Relaxed point defects in CaTa2O4 (Pbcm)

Each is one defect in a periodic cell, named by the atoms that it adds and removes. Nearby atoms may have rearranged, and its site needn't be the most stable one. Unless it was free, the lattice is the bulk crystal's, which may come from another functional.

One interstitial Ta atom (Ca16O64Ta33, charge +4, atomic moments summing to 0.8 μB), loosely relaxed in r2SCAN:
113
Lattice="-11.6335 0 0 -5.8168 10.126 0 0 0 -11.8987" pbc="T T T"
Ca -10.41 1.36 -11.888
Ca -6.652 3.533 -11.86
Ca -11.075 6.328 -11.897
Ca -12.822 8.972 -11.895
O -6.592 5.423 -10.456
O -9.398 5.431 -10.42
O -7.99 7.874 -10.432
O -5.093 2.822 -10.268
O -10.956 2.859 -10.257
O -12.38 5.357 -10.27
O -10.976 7.949 -10.287
O -5.102 7.935 -10.288
O -9.422 0.32 -10.197
O -6.502 0.337 -10.243
O -3.597 0.319 -10.184
O -0.675 0.378 -10.233
O -8.017 2.831 -10.234
O -2.211 2.834 -10.168
O -3.611 5.362 -10.201
O -13.833 7.916 -10.2
Ta -10.902 4.529 -8.965
Ta -8.012 4.54 -8.985
Ta -5.082 4.525 -8.95
Ta -9.466 7.093 -9.001
Ta -6.538 7.067 -8.978
Ta -7.989 9.623 -8.953
Ta -12.367 2.007 -8.895
Ta -9.446 2.02 -8.92
Ta -6.553 1.998 -8.919
Ta -3.631 2.008 -8.896
Ta -13.83 4.548 -8.906
Ta -15.267 7.082 -8.929
Ta -12.382 7.071 -8.925
Ta -16.696 9.603 -8.919
Ta -13.818 9.615 -8.907
Ta -10.894 9.596 -8.921
O -8.015 2.885 -7.668
O -9.429 5.41 -7.726
O -3.646 5.385 -7.656
O -8.013 7.898 -7.724
O -9.431 0.325 -7.634
O -6.498 0.323 -7.578
O -3.6 0.288 -7.642
O -0.691 0.302 -7.588
O -10.926 2.886 -7.588
O -5.138 2.876 -7.592
O -2.199 2.855 -7.622
O -12.3 5.395 -7.606
O -6.535 5.394 -7.644
O -13.835 7.907 -7.644
O -10.919 7.901 -7.616
O -5.146 7.908 -7.609
Ca -4.725 1.264 -5.958
Ca -12.717 3.817 -5.951
Ca -4.722 6.329 -5.952
Ca -6.953 8.832 -5.96
Ca -10.541 1.27 -5.944
Ca -6.958 3.83 -5.941
Ca -10.458 6.328 -5.948
Ca -12.718 8.84 -5.95
O -12.315 2.21 -4.326
O -9.421 2.247 -4.257
O -6.513 2.23 -4.313
O -3.617 2.208 -4.266
O -13.835 4.751 -4.259
O -10.919 4.759 -4.277
O -5.147 4.751 -4.294
O -12.3 7.261 -4.296
O -6.535 7.263 -4.262
O -16.774 9.786 -4.312
O -13.835 9.804 -4.282
O -10.927 9.773 -4.31
O -8.02 4.76 -4.177
O -9.431 7.249 -4.168
O -15.28 7.274 -4.247
O -8.016 9.773 -4.236
Ta -9.446 0.525 -3.005
Ta -6.554 0.524 -3.007
Ta -3.628 0.513 -2.982
Ta -0.74 0.535 -2.983
Ta -2.181 3.044 -2.995
Ta -10.899 3.063 -2.977
Ta -5.068 3.055 -2.984
Ta -12.384 5.588 -2.973
Ta -3.628 5.576 -2.975
Ta -13.826 8.112 -2.996
Ta -5.083 8.136 -2.956
Ta -7.988 3.037 -2.945
Ta -9.462 5.565 -2.891
Ta -6.541 5.592 -2.927
Ta -10.907 8.128 -2.934
Ta -8.005 8.12 -2.918
O -12.321 2.193 -1.655
O -9.418 2.214 -1.716
O -6.495 2.151 -1.669
O -3.609 2.213 -1.707
O -13.835 4.742 -1.699
O -15.246 7.297 -1.705
O -13.848 9.824 -1.731
O -8.019 9.827 -1.666
O -10.979 4.709 -1.611
O -5.102 4.726 -1.616
O -12.38 7.301 -1.627
O -16.728 9.837 -1.635
O -10.958 9.801 -1.646
O -7.98 4.788 -1.461
O -9.392 7.23 -1.47
O -6.577 7.242 -1.46
Ca -4.587 1.169 -0.013
Ca -12.821 3.688 -0.007
Ta -8.076 6.339 -0.004
Ca -4.607 6.33 -0.003
Ca -6.656 9.117 -0.044

One interstitial Ta atom (Ca16O64Ta33, charge +2, atomic moments summing to 2.2 μB), loosely relaxed in r2SCAN:
113
Lattice="-11.6335 0 0 -5.8168 10.126 0 0 0 -11.8987" pbc="T T T"
Ca -10.463 1.328 -11.896
Ca -6.72 3.621 -11.885
Ca -12.785 8.944 -11.894
O -6.499 0.354 -10.259
O -10.947 2.882 -10.273
O -5.106 2.86 -10.275
O -12.359 5.386 -10.28
O -6.565 5.444 -10.339
O -9.388 5.472 -10.332
O -7.987 7.898 -10.289
O -5.11 7.946 -10.264
O -10.958 7.962 -10.275
O -9.422 0.341 -10.203
O -3.597 0.339 -10.189
O -0.676 0.38 -10.243
O -8.013 2.867 -10.222
O -2.207 2.858 -10.185
O -3.616 5.392 -10.2
O -13.833 7.936 -10.203
Ta -10.899 4.556 -8.952
Ta -12.362 2.029 -8.906
Ta -9.445 2.043 -8.924
Ta -6.55 2.022 -8.92
Ta -3.63 2.034 -8.904
Ta -5.075 4.55 -8.928
Ta -13.823 4.567 -8.914
Ta -8.006 4.565 -8.943
Ta -15.264 7.102 -8.919
Ta -12.374 7.089 -8.923
Ta -9.46 7.117 -8.945
Ta -6.535 7.094 -8.916
Ta -16.696 9.623 -8.913
Ta -13.813 9.635 -8.911
Ta -10.89 9.618 -8.918
Ta -7.99 9.642 -8.927
O -8.016 2.889 -7.654
O -9.435 5.416 -7.681
O -8.015 7.932 -7.66
O -6.499 0.345 -7.57
O -3.603 0.329 -7.633
O -0.683 0.342 -7.572
O -9.424 0.35 -7.634
O -10.929 2.898 -7.582
O -5.131 2.885 -7.577
O -2.195 2.875 -7.628
O -12.309 5.409 -7.591
O -6.516 5.407 -7.592
O -3.625 5.401 -7.641
O -13.831 7.93 -7.637
O -10.934 7.931 -7.585
O -5.125 7.942 -7.571
Ca -10.554 1.271 -5.951
Ca -4.737 1.259 -5.953
Ca -12.709 3.811 -5.95
Ca -10.513 6.328 -5.951
Ca -4.732 6.328 -5.952
Ca -6.911 8.859 -5.95
Ca -6.914 3.803 -5.949
Ca -12.709 8.85 -5.949
O -12.323 2.186 -4.333
O -9.429 2.205 -4.267
O -6.509 2.189 -4.329
O -3.617 2.184 -4.266
O -13.839 4.728 -4.266
O -10.941 4.729 -4.313
O -5.133 4.719 -4.329
O -12.316 7.248 -4.311
O -6.524 7.25 -4.31
O -15.267 7.258 -4.257
O -16.772 9.775 -4.325
O -13.837 9.783 -4.275
O -10.937 9.762 -4.317
O -8.025 4.726 -4.243
O -9.444 7.243 -4.217
O -8.024 9.769 -4.25
Ta -9.452 0.498 -2.997
Ta -6.556 0.504 -2.996
Ta -3.634 0.49 -2.977
Ta -0.745 0.512 -2.982
Ta -10.902 3.041 -2.984
Ta -7.996 3.018 -2.973
Ta -5.075 3.035 -2.988
Ta -2.185 3.024 -2.99
Ta -9.465 5.541 -2.955
Ta -12.385 5.57 -2.978
Ta -6.546 5.564 -2.984
Ta -3.635 5.556 -2.982
Ta -13.827 8.092 -2.988
Ta -8.011 8.094 -2.958
Ta -5.085 8.109 -2.973
Ta -10.91 8.102 -2.949
O -9.423 2.195 -1.713
O -6.501 2.151 -1.659
O -3.614 2.193 -1.7
O -13.841 4.722 -1.696
O -15.257 7.268 -1.703
O -13.849 9.8 -1.714
O -8.021 9.791 -1.678
O -12.324 2.177 -1.641
O -10.965 4.699 -1.627
O -5.116 4.714 -1.637
O -7.994 4.76 -1.609
O -9.392 7.187 -1.569
O -6.568 7.216 -1.563
O -12.365 7.271 -1.619
O -16.747 9.801 -1.628
O -10.955 9.779 -1.631
Ca -4.646 1.201 -0.003
Ca -12.783 3.717 -0.01
Ca -10.953 6.33 0
Ta -7.994 6.331 -0.001
Ca -4.668 6.329 0
Ca -6.724 9.039 -0.019

One interstitial Ta atom (Ca16O64Ta33, charge -2, atomic moments summing to 0.7 μB), loosely relaxed in r2SCAN:
113
Lattice="-11.6335 0 0 -5.8168 10.126 0 0 0 -11.8987" pbc="T T T"
Ca -4.804 1.042 -11.882
Ca -10.429 1.412 -11.858
Ca -6.918 3.719 -11.874
Ca -4.991 6.318 -11.852
Ca -12.911 8.86 -11.872
Ca -12.798 3.77 -11.841
Ca -10.815 6.348 -11.76
O -7.332 7.206 -11.23
O -10.813 8.764 -11.242
Ta -8.893 8.219 -10.854
O -5.032 7.967 -10.265
O -9.445 0.322 -10.197
O -6.611 0.362 -10.236
O -3.557 0.375 -10.196
O -0.641 0.43 -10.203
O -8.058 2.822 -10.187
O -5.147 2.812 -10.249
O -10.964 2.879 -10.221
O -6.493 5.22 -10.21
O -12.369 5.377 -10.196
O -3.655 5.376 -10.197
O -2.211 2.855 -10.143
O -9.499 5.319 -10.097
O -13.843 7.872 -10.138
Ta -6.63 7.077 -9.06
Ta -10.949 9.523 -9.017
Ta -12.375 2.027 -8.852
Ta -9.468 2.005 -8.872
Ta -6.579 1.98 -8.893
Ta -3.66 2.01 -8.89
Ta -13.861 4.546 -8.865
Ta -8.027 4.51 -8.872
Ta -5.096 4.502 -8.889
Ta -15.3 7.067 -8.898
Ta -16.707 9.603 -8.895
Ta -13.843 9.596 -8.887
Ta -7.96 9.668 -8.863
Ta -10.924 4.515 -8.83
Ta -12.396 7.044 -8.817
Ta -9.467 7 -8.714
O -9.433 0.306 -7.594
O -6.52 0.298 -7.575
O -3.694 0.257 -7.647
O -8.026 2.804 -7.586
O -2.246 2.836 -7.574
O -6.529 5.398 -7.57
O -3.662 5.378 -7.599
O -13.903 7.923 -7.575
O -5.186 7.911 -7.602
O -7.972 7.957 -7.597
O -0.619 0.348 -7.507
O -5.15 2.836 -7.541
O -10.963 2.851 -7.495
O -9.426 5.213 -7.486
O -12.364 5.36 -7.466
O -11.002 7.982 -7.456
Ca -4.751 1.235 -5.964
Ca -6.936 3.818 -5.954
Ca -4.792 6.332 -5.965
Ca -12.689 8.832 -5.963
Ca -10.543 1.258 -5.942
Ca -12.746 3.757 -5.912
Ca -10.602 6.292 -5.912
Ca -6.864 8.855 -5.94
O -6.506 2.2 -4.359
O -10.939 9.764 -4.355
O -12.329 2.191 -4.296
O -9.445 2.228 -4.268
O -3.608 2.193 -4.268
O -10.958 4.717 -4.277
O -5.13 4.718 -4.325
O -15.252 7.235 -4.276
O -12.334 7.224 -4.313
O -6.514 7.247 -4.336
O -16.759 9.793 -4.343
O -13.846 9.786 -4.305
O -8.009 9.782 -4.26
O -13.841 4.712 -4.227
O -8.035 4.743 -4.249
O -9.447 7.239 -4.23
Ta -9.439 0.515 -3.014
Ta -6.563 0.515 -3.037
Ta -3.628 0.491 -2.992
Ta -0.736 0.517 -2.974
Ta -7.995 3.041 -2.991
Ta -5.083 3.035 -2.981
Ta -10.904 3.053 -2.951
Ta -6.559 5.581 -2.979
Ta -3.643 5.556 -2.956
Ta -13.831 8.088 -2.991
Ta -10.909 8.101 -2.971
Ta -8.003 8.09 -2.955
Ta -5.068 8.109 -3.011
Ta -2.197 3.018 -2.943
Ta -12.388 5.571 -2.942
Ta -9.456 5.564 -2.924
O -10.962 9.814 -1.762
O -9.405 2.208 -1.704
O -6.518 2.168 -1.659
O -3.651 2.16 -1.673
O -13.852 4.717 -1.657
O -7.996 4.711 -1.677
O -15.288 7.26 -1.675
O -6.463 7.288 -1.719
O -16.684 9.839 -1.659
O -13.837 9.813 -1.744
O -7.989 9.785 -1.675
O -12.315 2.179 -1.59
O -10.962 4.717 -1.581
O -5.147 4.714 -1.628
O -12.368 7.266 -1.628
O -9.472 7.259 -1.65
Ca -6.454 9.091 -0.055

One interstitial Ta atom (Ca16O64Ta33, charge -4, atomic moments summing to 0.7 μB), loosely relaxed in r2SCAN:
113
Lattice="-11.6335 0 0 -5.8168 10.126 0 0 0 -11.8987" pbc="T T T"
Ca -4.817 1.036 -11.885
Ca -6.937 3.695 -11.854
Ca -10.395 1.432 -11.843
Ca -12.767 3.763 -11.813
Ca -5.03 6.329 -11.838
Ca -12.907 8.818 -11.832
Ca -10.814 6.39 -11.705
O -7.312 7.205 -11.267
O -10.777 8.815 -11.312
Ta -8.879 8.243 -10.888
O -5.182 2.816 -10.27
O -5.052 7.988 -10.26
O -9.472 0.322 -10.173
O -6.646 0.341 -10.242
O -3.571 0.407 -10.212
O -0.642 0.452 -10.198
O -8.098 2.808 -10.192
O -10.989 2.876 -10.212
O -6.528 5.212 -10.219
O -12.406 5.371 -10.189
O -3.689 5.377 -10.195
O -2.234 2.861 -10.144
O -9.541 5.278 -10.106
O -13.908 7.875 -10.126
Ta -6.692 7.096 -9.079
Ta -10.974 9.461 -9.054
Ta -9.494 2.003 -8.852
Ta -6.6 1.971 -8.894
Ta -3.691 2.006 -8.897
Ta -13.892 4.541 -8.858
Ta -8.061 4.506 -8.871
Ta -5.13 4.505 -8.891
Ta -15.343 7.066 -8.882
Ta -16.74 9.616 -8.866
Ta -13.873 9.587 -8.864
Ta -7.971 9.665 -8.884
Ta -12.402 2.026 -8.834
Ta -10.964 4.513 -8.818
Ta -12.436 7.048 -8.81
Ta -9.497 6.999 -8.774
O -3.725 0.245 -7.661
O -9.452 0.31 -7.562
O -6.532 0.301 -7.562
O -8.051 2.802 -7.572
O -2.286 2.833 -7.555
O -6.563 5.402 -7.565
O -3.697 5.369 -7.59
O -8.021 7.946 -7.604
O -5.225 7.91 -7.571
O -0.644 0.368 -7.452
O -5.181 2.841 -7.531
O -10.989 2.858 -7.464
O -9.456 5.214 -7.483
O -13.95 7.921 -7.544
O -11.022 7.971 -7.47
O -12.393 5.351 -7.448
Ca -4.741 1.234 -5.985
Ca -6.928 3.804 -5.977
Ca -4.793 6.342 -5.957
Ca -12.687 8.83 -5.983
Ca -6.874 8.835 -5.975
Ca -10.561 1.268 -5.927
Ca -12.746 3.742 -5.926
Ca -10.605 6.297 -5.933
O -6.482 2.2 -4.366
O -10.914 9.765 -4.369
O -12.297 2.194 -4.296
O -9.418 2.226 -4.27
O -3.579 2.196 -4.279
O -10.931 4.718 -4.28
O -8.006 4.739 -4.257
O -5.099 4.716 -4.325
O -15.225 7.233 -4.275
O -12.312 7.225 -4.318
O -6.481 7.247 -4.344
O -16.728 9.791 -4.337
O -13.823 9.786 -4.303
O -7.972 9.784 -4.27
O -13.812 4.712 -4.224
O -9.42 7.237 -4.248
Ta -9.413 0.518 -3.007
Ta -6.536 0.513 -3.043
Ta -3.599 0.491 -3.006
Ta -0.706 0.52 -2.974
Ta -7.968 3.039 -2.995
Ta -5.057 3.034 -2.984
Ta -6.532 5.579 -2.984
Ta -13.805 8.09 -2.988
Ta -10.881 8.102 -2.984
Ta -7.972 8.091 -2.966
Ta -5.04 8.115 -3.009
Ta -2.166 3.017 -2.943
Ta -10.873 3.059 -2.95
Ta -12.358 5.57 -2.94
Ta -9.432 5.566 -2.93
Ta -3.616 5.556 -2.949
O -10.926 9.818 -1.789
O -9.372 2.214 -1.7
O -6.491 2.166 -1.661
O -3.625 2.155 -1.677
O -13.818 4.713 -1.651
O -7.968 4.71 -1.681
O -15.265 7.257 -1.667
O -9.447 7.263 -1.669
O -6.436 7.286 -1.73
O -16.659 9.843 -1.652
O -13.801 9.811 -1.735
O -7.961 9.784 -1.687
O -12.285 2.185 -1.589
O -10.93 4.725 -1.584
O -5.121 4.713 -1.627
O -12.341 7.27 -1.638
Ca -6.432 9.111 -0.017

One interstitial O atom (Ca16O65Ta32, charge -2), loosely relaxed in r2SCAN:
113
Lattice="-11.6335 0 0 -5.8168 10.126 0 0 0 -11.8987" pbc="T T T"
Ca -4.834 1.317 -11.883
Ca -6.89 4.071 -11.861
O -7.033 6.338 -11.896
Ca -4.792 6.325 -11.892
Ca -9.151 6.354 -11.892
Ca -12.557 8.691 -11.897
O -6.504 0.322 -10.288
O -0.695 0.296 -10.299
O -10.934 2.886 -10.269
O -9.444 0.333 -10.234
O -3.64 0.328 -10.231
O -5.134 2.892 -10.206
O -2.181 2.897 -10.226
O -12.347 5.399 -10.171
O -13.831 7.903 -10.211
O -10.91 7.881 -10.225
O -5.134 7.899 -10.217
O -7.988 2.915 -10.145
O -3.664 5.387 -10.138
O -8.083 7.913 -10.137
O -9.44 5.339 -10.03
O -6.488 5.28 -9.94
Ta -13.823 9.618 -8.951
Ta -12.374 2.009 -8.95
Ta -9.451 2.022 -8.922
Ta -6.555 2.003 -8.888
Ta -3.624 2.022 -8.929
Ta -10.915 4.53 -8.854
Ta -13.824 4.552 -8.89
Ta -15.27 7.087 -8.887
Ta -12.371 7.072 -8.901
Ta -16.717 9.602 -8.935
Ta -10.898 9.597 -8.926
Ta -8.012 9.62 -8.934
Ta -8.003 4.525 -8.756
Ta -5.057 4.515 -8.778
Ta -9.472 7.083 -8.821
Ta -6.562 7.059 -8.843
O -9.436 0.319 -7.652
O -6.511 0.326 -7.58
O -3.606 0.328 -7.645
O -0.691 0.36 -7.608
O -10.968 2.842 -7.561
O -8.041 2.787 -7.552
O -2.194 2.829 -7.634
O -3.577 5.394 -7.558
O -13.834 7.945 -7.636
O -8.021 7.962 -7.59
O -5.1 2.814 -7.505
O -12.353 5.393 -7.522
O -9.472 5.372 -7.522
O -10.973 7.962 -7.536
O -5.126 7.968 -7.542
O -6.497 5.398 -7.419
Ca -10.482 1.305 -5.965
Ca -10.7 6.332 -5.952
Ca -4.801 6.333 -5.951
Ca -12.756 8.907 -5.953
Ca -6.859 8.944 -5.988
Ca -4.664 1.228 -5.938
Ca -6.857 3.733 -5.902
Ca -12.756 3.769 -5.936
O -6.515 7.268 -4.483
O -10.993 4.71 -4.361
O -5.145 4.703 -4.353
O -12.373 7.274 -4.376
O -9.495 7.3 -4.374
O -16.753 9.857 -4.389
O -12.347 2.215 -4.316
O -6.527 2.181 -4.288
O -13.857 4.723 -4.264
O -8.044 4.706 -4.309
O -15.232 7.277 -4.333
O -13.849 9.839 -4.263
O -10.989 9.83 -4.335
O -8.063 9.882 -4.347
O -9.444 2.214 -4.248
O -3.639 2.224 -4.243
Ta -9.491 5.586 -3.075
Ta -6.587 5.612 -3.056
Ta -8.021 8.144 -3.143
Ta -5.083 8.152 -3.119
Ta -9.459 0.52 -2.966
Ta -3.653 0.521 -2.973
Ta -0.762 0.54 -3.007
Ta -8.031 3.049 -2.964
Ta -10.919 3.071 -2.97
Ta -5.105 3.065 -2.96
Ta -12.397 5.598 -2.997
Ta -3.654 5.582 -3.008
Ta -13.842 8.117 -3.004
Ta -10.941 8.139 -3.044
Ta -6.582 0.535 -2.944
Ta -2.207 3.053 -2.946
O -6.515 7.388 -1.96
O -9.464 7.331 -1.871
O -8.102 4.759 -1.759
O -15.322 7.283 -1.758
O -9.475 2.216 -1.668
O -3.645 2.211 -1.663
O -13.852 4.765 -1.682
O -10.931 4.79 -1.675
O -5.153 4.771 -1.684
O -12.367 7.268 -1.723
O -16.787 9.777 -1.689
O -13.834 9.771 -1.666
O -8.007 9.751 -1.75
O -12.338 2.22 -1.607
O -6.529 2.246 -1.594
O -10.952 9.785 -1.626
Ca -10.649 1.224 -0.007
Ca -12.559 3.984 -0.005
Ca -6.871 8.604 -0.041

Ca in place of one Ta atom (Ca17O64Ta31, charge -1, atomic moments summing to 1.4 μB), loosely relaxed in r2SCAN:
112
Lattice="-11.6335 0 0 -5.8168 10.126 0 0 0 -11.8987" pbc="T T T"
Ca -10.524 1.276 -11.894
Ca -12.712 3.79 -11.896
Ca -4.732 6.314 -11.89
Ca -6.897 8.847 -11.892
Ca -6.933 3.797 -11.832
O -6.496 0.32 -10.295
O -0.695 0.343 -10.284
O -8.04 2.7 -10.254
O -10.948 2.881 -10.274
O -5.108 2.861 -10.285
O -12.363 5.415 -10.284
O -6.38 5.482 -10.32
O -10.975 7.96 -10.287
O -5.111 7.958 -10.287
O -9.447 0.299 -10.216
O -3.614 0.335 -10.22
O -2.197 2.861 -10.218
O -3.587 5.406 -10.227
O -9.586 5.484 -10.226
O -13.843 7.934 -10.23
O -8.025 7.922 -10.205
Ta -12.369 2.019 -8.931
Ta -9.428 1.977 -8.931
Ta -6.549 1.995 -8.931
Ta -3.632 2.03 -8.931
Ta -5.055 4.549 -8.931
Ta -13.83 4.566 -8.931
Ta -10.949 4.592 -8.93
Ca -8.006 4.575 -8.93
Ta -15.259 7.099 -8.931
Ta -12.4 7.094 -8.93
Ta -9.513 7.13 -8.93
Ta -6.506 7.09 -8.93
Ta -16.72 9.608 -8.93
Ta -13.818 9.616 -8.93
Ta -10.904 9.623 -8.93
Ta -8.005 9.623 -8.931
O -8.024 7.922 -7.655
O -9.446 0.3 -7.645
O -6.496 0.322 -7.566
O -3.613 0.336 -7.641
O -0.695 0.344 -7.577
O -8.04 2.7 -7.607
O -10.947 2.882 -7.589
O -5.108 2.861 -7.578
O -2.197 2.861 -7.644
O -12.363 5.415 -7.577
O -3.586 5.406 -7.634
O -9.586 5.484 -7.633
O -13.843 7.934 -7.63
O -10.975 7.961 -7.573
O -5.11 7.958 -7.574
O -6.38 5.482 -7.541
Ca -10.525 1.277 -5.968
Ca -4.744 1.271 -5.964
Ca -12.713 3.79 -5.967
Ca -6.934 3.796 -6.03
Ca -4.732 6.313 -5.972
Ca -6.895 8.847 -5.97
Ca -12.728 8.868 -5.961
Ca -10.604 6.363 -5.933
O -12.313 2.188 -4.333
O -9.427 2.195 -4.264
O -6.497 2.198 -4.335
O -3.611 2.189 -4.268
O -13.824 4.721 -4.268
O -10.94 4.719 -4.329
O -8.001 4.72 -4.269
O -5.115 4.72 -4.322
O -15.245 7.257 -4.266
O -12.323 7.256 -4.33
O -9.427 7.257 -4.264
O -6.498 7.253 -4.328
O -16.754 9.788 -4.333
O -13.83 9.792 -4.266
O -10.939 9.784 -4.331
O -8.007 9.783 -4.269
Ta -9.443 0.499 -2.982
Ta -6.549 0.517 -2.982
Ta -3.625 0.494 -2.982
Ta -0.731 0.511 -2.982
Ta -10.888 3.044 -2.982
Ta -7.988 3.031 -2.982
Ta -5.071 3.045 -2.982
Ta -2.177 3.025 -2.982
Ta -12.367 5.573 -2.982
Ta -9.438 5.557 -2.982
Ta -6.545 5.572 -2.982
Ta -3.625 5.559 -2.982
Ta -13.814 8.092 -2.982
Ta -10.889 8.109 -2.982
Ta -7.991 8.089 -2.982
Ta -5.071 8.107 -2.982
O -9.427 2.195 -1.699
O -3.611 2.189 -1.696
O -13.824 4.721 -1.695
O -8.001 4.72 -1.695
O -15.245 7.257 -1.698
O -9.427 7.257 -1.699
O -13.83 9.792 -1.698
O -8.007 9.784 -1.695
O -12.313 2.188 -1.631
O -6.497 2.199 -1.628
O -10.94 4.72 -1.635
O -5.115 4.721 -1.641
O -12.323 7.257 -1.634
O -6.498 7.253 -1.635
O -16.753 9.789 -1.63
O -10.939 9.784 -1.634
Ca -4.744 1.271 0
Ca -10.602 6.364 -0.029
Ca -12.729 8.867 -0.003

Ca in place of one Ta atom (Ca17O64Ta31, charge -3), loosely relaxed in r2SCAN:
112
Lattice="-11.6335 0 0 -5.8168 10.126 0 0 0 -11.8987" pbc="T T T"
Ca -10.553 1.232 -11.88
Ca -4.753 1.275 -11.88
Ca -6.924 3.82 -11.866
Ca -4.745 6.324 -11.883
Ca -12.691 8.834 -11.872
Ca -6.882 8.852 -11.89
Ca -12.657 3.798 -11.82
Ca -10.568 6.296 -11.813
O -12.427 5.502 -10.352
O -0.692 0.327 -10.311
O -6.507 0.361 -10.296
O -10.973 2.764 -10.341
O -5.138 2.895 -10.296
O -6.463 5.439 -10.319
O -9.28 5.499 -10.273
O -10.939 8.001 -10.304
O -5.123 7.957 -10.304
O -9.426 0.322 -10.232
O -3.617 0.357 -10.222
O -8.009 2.864 -10.219
O -2.245 2.871 -10.229
O -3.631 5.426 -10.225
O -13.86 7.969 -10.231
O -7.992 7.973 -10.225
Ta -12.391 2.031 -8.929
Ta -9.456 2.042 -8.929
Ta -6.561 2.035 -8.93
Ta -3.643 2.057 -8.93
Ta -13.826 4.584 -8.93
Ca -10.879 4.565 -8.928
Ta -7.986 4.595 -8.929
Ta -5.076 4.579 -8.931
Ta -15.267 7.12 -8.931
Ta -12.366 7.103 -8.929
Ta -9.434 7.132 -8.929
Ta -6.541 7.107 -8.931
Ta -16.712 9.626 -8.93
Ta -13.827 9.646 -8.93
Ta -10.896 9.632 -8.93
Ta -7.991 9.651 -8.93
O -9.426 0.322 -7.627
O -0.692 0.326 -7.55
O -6.507 0.362 -7.563
O -3.616 0.358 -7.637
O -8.007 2.864 -7.64
O -5.139 2.896 -7.565
O -2.246 2.871 -7.63
O -3.632 5.427 -7.637
O -9.277 5.499 -7.584
O -13.861 7.969 -7.629
O -10.94 8.003 -7.554
O -7.99 7.973 -7.636
O -5.123 7.957 -7.558
O -10.973 2.763 -7.517
O -6.462 5.44 -7.544
O -12.429 5.503 -7.507
Ca -10.551 1.231 -5.979
Ca -4.754 1.275 -5.981
Ca -12.655 3.796 -6.04
Ca -6.925 3.823 -5.994
Ca -10.568 6.297 -6.046
Ca -4.743 6.325 -5.979
Ca -12.692 8.833 -5.988
Ca -6.884 8.852 -5.971
O -12.324 2.172 -4.324
O -9.436 2.174 -4.263
O -6.509 2.183 -4.335
O -3.624 2.175 -4.265
O -13.822 4.696 -4.269
O -10.94 4.709 -4.323
O -8.019 4.709 -4.26
O -5.126 4.709 -4.328
O -15.253 7.238 -4.265
O -12.331 7.242 -4.319
O -9.451 7.236 -4.269
O -6.51 7.234 -4.328
O -16.762 9.76 -4.321
O -13.829 9.769 -4.271
O -10.945 9.776 -4.33
O -8.019 9.768 -4.268
Ta -9.449 0.477 -2.981
Ta -6.558 0.5 -2.981
Ta -3.634 0.48 -2.981
Ta -0.743 0.495 -2.981
Ta -10.9 3.027 -2.98
Ta -8.001 3.012 -2.981
Ta -5.083 3.031 -2.981
Ta -2.178 3.011 -2.981
Ta -9.458 5.547 -2.98
Ta -3.626 5.538 -2.981
Ta -12.373 5.556 -2.981
Ta -6.557 5.559 -2.981
Ta -13.818 8.076 -2.981
Ta -10.9 8.09 -2.98
Ta -8.009 8.071 -2.981
Ta -5.082 8.087 -2.981
O -9.436 2.174 -1.698
O -3.624 2.175 -1.698
O -13.822 4.697 -1.693
O -8.018 4.709 -1.701
O -15.254 7.238 -1.697
O -9.45 7.236 -1.692
O -13.828 9.77 -1.69
O -8.018 9.768 -1.694
O -12.324 2.173 -1.638
O -6.508 2.183 -1.627
O -10.941 4.71 -1.638
O -5.126 4.709 -1.634
O -12.331 7.242 -1.642
O -6.509 7.235 -1.634
O -16.762 9.761 -1.641
O -10.945 9.778 -1.632
